Relaxed point defects in ZnTe (F-43m)

Each is one defect in a periodic cell, named by the atoms that it adds and removes. Nearby atoms may have rearranged, and its site needn't be the most stable one. Unless it was free, the lattice is the bulk crystal's, which may come from another functional.

One interstitial H atom (HTe4Zn4, net moment 0.5 μB), relaxed in r2SCAN with the lattice free:
9
Lattice="-0.0538 -0.0537 -6.0565 6.2967 0.1983 0.0577 6.0443 -6.1522 -6.0565" pbc="T T T"
Te 7.675 -4.76 -10.589
Zn 6.131 -3.154 -9.167
H 9.54 -5.843 -7.653
Te 4.727 -4.558 -7.458
Te 7.581 -1.704 -7.479
Zn 9.32 -3.01 -5.934
Zn 6.275 0.035 -5.934
Te 4.579 -1.556 -4.533
Zn 2.878 -0.309 -2.957
